Relaxed crystal structures

Y2C (R-3m), relaxed in LDA:
{"group": "R-3m", "cell": {"a": 3.524, "c": 18.12}, "sites": [["Y", "6c", 0, 0, 0.26], ["C", "3a", 0, 0, 0]]}
